Relaxed structures from a DFT study of one Si atom on free-standing pristine monolayer h-BN

They can include metastable forms, forms that only their symmetry keeps from distorting, and reference structures, such as a clean host or a free molecule. Many lattices were held, and may come from another functional. Learned potentials proposed many of the starting structures, and made any amorphous part.

A sheet (36 B, 36 N and 1 Si atoms, net moment 2 μB), relaxed in r2SCAN+rVV10:
73
Lattice="14.9898 0 0 -7.4949 12.9816 0 0 0 14" pbc="T T F"
N 13.74 0.721 5.55
N 1.248 0.722 5.555
N 3.746 0.722 5.592
N 6.245 0.722 5.617
N 8.743 0.722 5.611
N 11.241 0.722 5.581
B -0.001 1.448 5.551
B 2.5 1.445 5.582
B 4.996 1.443 5.612
B 7.494 1.443 5.62
B 9.991 1.443 5.601
B 12.487 1.445 5.572
N -0.001 2.886 5.557
N 2.497 2.885 5.592
N 4.995 2.885 5.62
N 7.494 2.885 5.627
N 9.992 2.885 5.608
N 12.49 2.885 5.581
B -1.251 3.607 5.578
B 1.249 3.607 5.584
B 3.747 3.607 5.612
B 6.245 3.606 5.627
B 8.743 3.606 5.621
B 11.241 3.607 5.6
N -1.251 5.049 5.596
N 1.248 5.049 5.599
N 3.746 5.049 5.617
N 6.245 5.049 5.629
N 8.743 5.049 5.624
N 11.241 5.049 5.608
B -2.5 5.77 5.606
B -0.001 5.77 5.602
B 2.497 5.77 5.611
B 4.995 5.77 5.622
B 7.494 5.77 5.625
B 9.992 5.77 5.616
N -2.5 7.212 5.612
N -0.001 7.212 5.612
N 2.497 7.212 5.613
N 4.995 7.212 5.614
N 7.494 7.212 5.616
N 9.992 7.212 5.614
B -3.749 7.933 5.61
B -1.251 7.933 5.614
B 1.248 7.934 5.613
B 3.746 7.933 5.609
B 6.244 7.933 5.608
B 8.743 7.933 5.609
N -3.749 9.376 5.601
N -1.251 9.376 5.614
N 1.248 9.376 5.612
N 3.746 9.376 5.597
N 6.245 9.376 5.59
N 8.742 9.376 5.592
B -4.997 10.096 5.586
B -2.5 10.097 5.606
B -0.001 10.097 5.614
B 2.497 10.097 5.601
B 4.995 10.096 5.582
B 7.494 10.093 5.584
N -4.997 11.539 5.562
N -2.5 11.54 5.603
N -0.001 11.54 5.615
N 2.497 11.54 5.595
N 4.994 11.539 5.557
N 7.493 11.541 5.562
B -6.242 12.258 5.556
B -3.748 12.261 5.586
B -1.25 12.261 5.613
B 1.248 12.261 5.608
B 3.745 12.261 5.578
B 6.239 12.258 5.553
Si 7.496 12.963 8.45

A sheet (36 B, 36 N and 1 Si atoms, net moment 2 μB), relaxed in r2SCAN+rVV10:
73
Lattice="14.9898 0 0 -7.4949 12.9816 0 0 0 14" pbc="T T F"
N 13.739 0.721 5.543
B -0.002 1.442 5.53
N -0.001 2.885 5.548
N 1.248 0.721 5.56
N 3.746 0.722 5.605
N 6.244 0.721 5.625
N 8.743 0.721 5.617
N 11.241 0.722 5.584
B 2.501 1.444 5.584
B 4.996 1.443 5.617
B 7.494 1.443 5.622
B 9.991 1.443 5.601
B 12.487 1.444 5.564
N 2.497 2.885 5.58
N 4.995 2.885 5.615
N 7.494 2.885 5.621
N 9.992 2.885 5.6
N 12.49 2.885 5.563
B -1.254 3.608 5.569
B 1.251 3.608 5.577
B 3.747 3.607 5.604
B 6.245 3.606 5.62
B 8.743 3.606 5.614
B 11.24 3.607 5.589
N -1.251 5.048 5.593
N 1.248 5.048 5.598
N 3.746 5.049 5.613
N 6.244 5.049 5.621
N 8.743 5.049 5.616
N 11.241 5.048 5.602
B -2.5 5.77 5.607
B -0.001 5.77 5.606
B 2.497 5.77 5.613
B 4.996 5.77 5.62
B 7.494 5.77 5.619
B 9.992 5.77 5.614
N -2.5 7.212 5.622
N -0.001 7.212 5.623
N 2.497 7.212 5.623
N 4.995 7.212 5.62
N 7.494 7.212 5.618
N 9.992 7.212 5.62
B -3.749 7.933 5.624
B -1.251 7.933 5.627
B 1.248 7.933 5.627
B 3.746 7.933 5.622
B 6.244 7.933 5.615
B 8.743 7.933 5.617
N -3.749 9.376 5.626
N -1.251 9.376 5.634
N 1.248 9.376 5.631
N 3.746 9.376 5.618
N 6.245 9.376 5.605
N 8.743 9.375 5.61
B -4.998 10.096 5.615
B -2.5 10.097 5.63
B -0.001 10.097 5.634
B 2.497 10.097 5.622
B 4.995 10.096 5.603
B 7.494 10.095 5.596
N -4.998 11.539 5.604
N -2.5 11.539 5.627
N -0.001 11.539 5.632
N 2.497 11.54 5.615
N 4.996 11.539 5.587
N 7.494 11.539 5.571
B -6.247 12.256 5.581
B -3.749 12.26 5.614
B -1.251 12.261 5.629
B 1.248 12.261 5.622
B 3.746 12.26 5.596
B 6.244 12.257 5.568
Si 0.003 1.442 8.47

A sheet (36 B, 36 N and 1 Si atoms, net moment 2 μB), relaxed in r2SCAN+rVV10:
73
Lattice="14.9898 0 0 -7.4949 12.9816 0 0 0 14" pbc="T T F"
N 3.741 0.726 5.845
N 6.237 0.726 5.771
N 8.734 0.726 5.755
N 11.232 0.726 5.77
N 13.727 0.726 5.839
B 4.991 1.449 5.801
B 7.486 1.448 5.76
B 9.983 1.448 5.76
B 12.478 1.449 5.798
N -0.011 2.893 5.839
N 2.49 2.893 5.842
N 4.987 2.89 5.791
N 7.485 2.89 5.758
N 9.983 2.89 5.759
N 12.481 2.89 5.79
B -1.262 3.614 5.798
B 1.239 3.614 5.831
B 3.741 3.614 5.799
B 6.237 3.612 5.768
B 8.734 3.611 5.756
B 11.232 3.612 5.768
N -1.259 5.054 5.77
N 1.239 5.053 5.787
N 3.738 5.054 5.77
N 6.236 5.053 5.757
N 8.734 5.053 5.754
N 11.232 5.053 5.758
B -2.509 5.775 5.76
B -0.01 5.775 5.772
B 2.489 5.775 5.772
B 4.988 5.775 5.759
B 7.486 5.774 5.755
B 9.983 5.774 5.756
N -2.508 7.217 5.755
N -0.01 7.217 5.757
N 2.489 7.217 5.757
N 4.987 7.217 5.754
N 7.485 7.217 5.758
N 9.984 7.217 5.759
B -3.757 7.937 5.76
B -1.259 7.938 5.756
B 1.24 7.938 5.756
B 3.738 7.938 5.755
B 6.236 7.937 5.759
B 8.734 7.937 5.769
N -3.757 9.38 5.771
N -1.259 9.381 5.758
N 1.239 9.381 5.754
N 3.738 9.381 5.757
N 6.236 9.38 5.77
N 8.734 9.38 5.792
B -5.005 10.098 5.8
B -2.508 10.101 5.773
B -0.01 10.102 5.757
B 2.489 10.102 5.756
B 4.987 10.101 5.772
B 7.484 10.098 5.799
N -5.005 11.541 5.844
N -2.509 11.544 5.789
N -0.01 11.544 5.758
N 2.489 11.544 5.758
N 4.987 11.544 5.786
N 7.483 11.541 5.842
B -3.755 12.264 5.834
B -1.258 12.265 5.773
B 1.239 12.265 5.756
B 3.737 12.265 5.772
B 6.233 12.264 5.83
B -0.034 1.462 5.942
B 2.513 1.462 5.945
B -6.256 12.237 5.944
N 1.239 0.727 6.078
Si 1.233 0.731 8.246

A sheet (36 B, 36 N and 1 Si atoms), relaxed in r2SCAN+rVV10:
73
Lattice="14.9898 0 0 -7.4949 12.9816 0 0 0 14" pbc="T T F"
B -6.202 11.934 5.913
N 7.493 11.244 5.987
N 14.222 0.571 6.118
B 0.699 0.406 6.198
B 6.336 12.152 6.24
N -4.947 11.425 6.379
B 7.49 9.928 6.509
N 8.759 9.28 6.733
B -4.975 10.017 6.706
N 6.228 9.32 6.845
N 5.07 11.591 6.778
B -3.801 12.253 6.819
B 5.018 10.119 6.906
N -2.523 11.563 6.992
N 3.65 0.714 7.142
B 6.22 7.91 7.127
B 8.732 7.897 7.11
N -3.746 9.365 7.058
B -2.508 10.118 7.091
B -1.267 12.285 7.149
N 6.21 0.742 7.236
N 7.471 7.193 7.215
N 3.768 9.417 7.153
B 2.526 10.153 7.205
N 0.009 11.585 7.207
N 2.56 11.604 7.206
B 3.848 12.323 7.198
B 4.927 1.436 7.277
N 4.971 7.216 7.312
B -3.768 7.956 7.335
B 3.742 7.97 7.31
N -1.253 9.423 7.274
N 1.265 9.435 7.304
B 0.006 10.144 7.256
B 1.279 12.301 7.276
N 8.756 0.756 7.396
B 7.474 1.456 7.378
B 4.959 5.778 7.445
B 7.458 5.766 7.411
N 9.973 7.221 7.362
N 1.127 0.827 7.511
B 2.426 1.461 7.48
N 4.935 2.878 7.451
N 7.457 2.892 7.485
B 6.195 3.601 7.47
N 6.204 5.046 7.458
N 8.708 5.059 7.545
N 2.489 7.262 7.479
B -1.265 7.995 7.486
B 1.247 7.996 7.458
N 11.315 0.757 7.624
B 10.012 1.465 7.589
B 3.693 3.62 7.57
B 8.705 3.617 7.591
N 3.707 5.068 7.562
B 2.471 5.816 7.61
B 9.952 5.8 7.573
N -2.524 7.28 7.571
N -0.01 7.288 7.6
Si -0.525 1.382 7.661
N 2.44 2.905 7.68
N 9.963 2.908 7.72
B 1.187 3.657 7.796
N 1.217 5.111 7.772
N 11.194 5.115 7.789
B -2.551 5.864 7.793
B -0.026 5.857 7.787
N -0.116 3.034 7.895
B 11.174 3.678 7.876
B 12.473 1.548 8.008
B -1.328 3.762 8.024
N -1.301 5.182 7.952
N 12.415 2.988 8.087

A sheet (36 B, 36 N and 1 Si atoms), relaxed in r2SCAN+rVV10:
73
Lattice="14.9898 0 0 -7.4949 12.9816 0 0 0 14" pbc="T T F"
N -4.836 11.446 5.776
B -6.064 12.154 5.893
B -4.927 10.032 6.079
B -3.657 12.232 6.078
N 1.348 0.552 6.299
N 3.78 0.701 6.296
N -3.686 9.325 6.278
N 8.778 9.357 6.298
N -2.424 11.51 6.277
N 7.69 11.536 6.3
B -2.439 10.062 6.364
N 6.258 0.712 6.55
B 2.5 1.378 6.516
B 5.003 1.429 6.509
B -3.716 7.905 6.511
B 8.759 7.934 6.51
B 7.551 10.127 6.517
B -1.21 12.246 6.511
N 10.007 7.205 6.55
N -1.205 9.349 6.614
B 7.482 1.446 6.725
N 4.969 2.869 6.695
N 7.471 2.892 6.738
B 6.216 3.609 6.737
N 8.726 5.065 6.738
B 7.477 5.793 6.737
B 9.983 5.778 6.724
N -2.476 7.195 6.72
N 7.494 7.243 6.696
N 0.026 11.528 6.72
B 8.713 3.623 6.816
N 6.23 5.057 6.798
B -1.221 7.912 6.769
B 0.032 10.082 6.769
N 8.72 0.727 6.9
N 2.448 2.798 6.945
B 3.707 3.563 6.873
N 11.225 5.066 6.899
B -2.503 5.771 6.928
B 4.988 5.774 6.922
B 6.263 7.989 6.874
N 6.296 9.461 6.946
B 1.245 12.263 6.928
N 9.954 2.907 6.993
N 3.739 5.02 6.991
N 0.018 7.192 6.977
N 5.016 7.233 6.991
B 1.269 7.921 7.017
N 1.275 9.369 6.977
B 9.932 1.466 7.101
B 11.191 3.646 7.1
B 2.496 5.744 7.084
B 0.004 5.752 7.127
N 2.516 7.201 7.083
B 3.768 7.947 7.084
B 2.515 10.102 7.128
N 1.245 5.003 7.191
N -1.268 5.057 7.161
N 3.784 9.4 7.191
N 2.481 11.55 7.163
B 1.226 3.54 7.293
B 5.041 10.149 7.294
N 11.142 0.758 7.435
N 12.409 2.953 7.434
B -1.304 3.652 7.457
B 3.679 12.284 7.458
Si -7.175 12.796 7.582
B 12.307 1.548 7.689
N -0.061 2.929 7.721
N 4.927 11.569 7.722
N 13.463 0.881 8.224
B -0.226 1.59 8.185
B 6.004 12.382 8.184

A sheet (36 B, 36 N and 1 Si atoms), relaxed in r2SCAN+rVV10:
73
Lattice="14.9898 0 0 -7.4949 12.9816 0 0 0 14" pbc="T T F"
Si -6.894 12.639 5.817
B -6.151 12.206 7.637
N 1.222 0.727 7.694
N 7.475 11.56 7.691
B 2.501 1.446 7.803
B 7.493 10.092 7.797
N 3.737 0.714 7.919
B -0.025 1.449 7.921
N 2.493 2.882 7.859
N 4.992 2.882 7.94
B 1.242 3.606 7.928
B 3.745 3.606 7.907
N 3.745 5.048 7.926
B 4.995 5.77 7.934
N 4.995 7.214 7.922
N 7.494 7.217 7.932
B 6.245 7.935 7.901
N 6.245 9.381 7.852
N 8.745 9.388 7.912
B 4.992 10.102 7.923
B 6.227 12.278 7.918
B 4.99 1.438 7.978
N -0.007 2.886 7.986
B 6.242 3.606 7.986
N 1.246 5.047 7.975
N 6.243 5.05 7.959
B 2.496 5.769 7.957
B 7.493 5.772 7.981
N 2.497 7.212 7.986
B 3.746 7.935 7.954
B 8.744 7.941 7.97
N 3.747 9.378 7.971
N 4.992 11.543 7.982
N 6.238 0.722 8.075
N 8.737 0.723 8.133
N 11.235 0.723 8.147
N 13.727 0.728 8.106
B 7.488 1.443 8.09
B 9.987 1.445 8.144
B 12.485 1.446 8.148
N 7.489 2.886 8.055
N 9.987 2.888 8.141
N 12.486 2.889 8.148
B -1.256 3.607 8.084
B 8.739 3.608 8.085
B 11.237 3.609 8.144
N -1.251 5.048 8.099
N 8.739 5.052 8.052
N 11.237 5.052 8.132
B -2.501 5.769 8.129
B -0.002 5.769 8.054
B 9.988 5.774 8.087
N -2.498 7.21 8.145
N 0.001 7.21 8.09
N 9.989 7.217 8.07
B -3.747 7.931 8.13
B -1.249 7.931 8.142
B 1.249 7.933 8.054
N 1.251 9.375 8.089
B -4.984 10.097 8.079
B 0.001 10.096 8.142
B 2.497 10.098 8.052
N -4.967 11.521 8.116
N 0.001 11.539 8.147
N 2.497 11.54 8.097
B -3.742 12.248 8.082
B -1.248 12.259 8.133
B 1.247 12.262 8.13
B 3.743 12.265 8.081
N -3.743 9.368 8.165
N -1.246 9.373 8.173
B -2.496 10.094 8.183
N -2.491 11.538 8.167

A sheet (36 B, 36 N and 1 Si atoms), relaxed in r2SCAN+rVV10:
73
Lattice="14.9898 0 0 -7.4949 12.9816 0 0 0 14" pbc="T T F"
B 13.729 0.824 5.417
N 14.002 0.379 6.666
B 6.306 12.097 7.435
N 5.026 11.537 7.788
N 7.524 11.482 7.896
B 5.014 10.094 8.009
Si -0.394 1.317 8.083
N -0.063 2.989 8.102
N 3.767 9.39 8.144
N 6.255 9.359 8.084
B 7.511 10.06 8.112
B -6.231 12.219 8.132
B 3.819 12.292 8.122
B 1.222 3.637 8.198
N 4.998 7.209 8.242
B 3.758 7.945 8.216
B 6.249 7.922 8.227
B 2.528 10.129 8.188
N 2.554 11.577 8.204
N 1.205 0.661 8.298
N 3.723 0.73 8.343
B 2.447 1.433 8.312
N 2.458 2.883 8.263
B 3.723 3.602 8.306
N 3.737 5.049 8.286
N 1.243 5.08 8.274
B 0.006 5.821 8.348
B 2.498 5.789 8.275
B 4.991 5.766 8.303
N 2.506 7.233 8.263
N 7.497 7.21 8.347
B 1.266 7.97 8.29
N 1.275 9.413 8.268
N 8.754 9.367 8.301
B -4.986 10.093 8.316
B 0.024 10.13 8.332
N -4.984 11.527 8.258
N 0.033 11.571 8.347
B -3.744 12.269 8.337
B 1.294 12.287 8.323
N 6.256 0.739 8.385
N 8.791 0.744 8.399
N 11.349 0.739 8.433
B 4.987 1.449 8.366
B 7.519 1.454 8.414
N 4.982 2.889 8.362
N 7.501 2.894 8.45
B 6.24 3.607 8.399
B -1.268 3.709 8.379
N 6.242 5.048 8.375
N -1.254 5.126 8.442
B 7.493 5.769 8.41
N 0.014 7.258 8.356
B 8.746 7.932 8.38
B -1.237 7.973 8.41
N -3.735 9.394 8.403
N -1.23 9.412 8.386
B -2.485 10.122 8.392
N -2.485 11.562 8.378
B -1.229 12.282 8.375
B 10.056 1.455 8.464
N 10.013 2.898 8.544
B 8.751 3.613 8.501
N 8.746 5.056 8.494
N 11.243 5.087 8.544
B -2.504 5.824 8.505
B 9.99 5.791 8.51
N 9.997 7.229 8.472
N -2.492 7.257 8.482
B -3.744 7.959 8.46
B 12.573 1.516 8.583
N 12.498 2.95 8.568
B 11.238 3.649 8.556
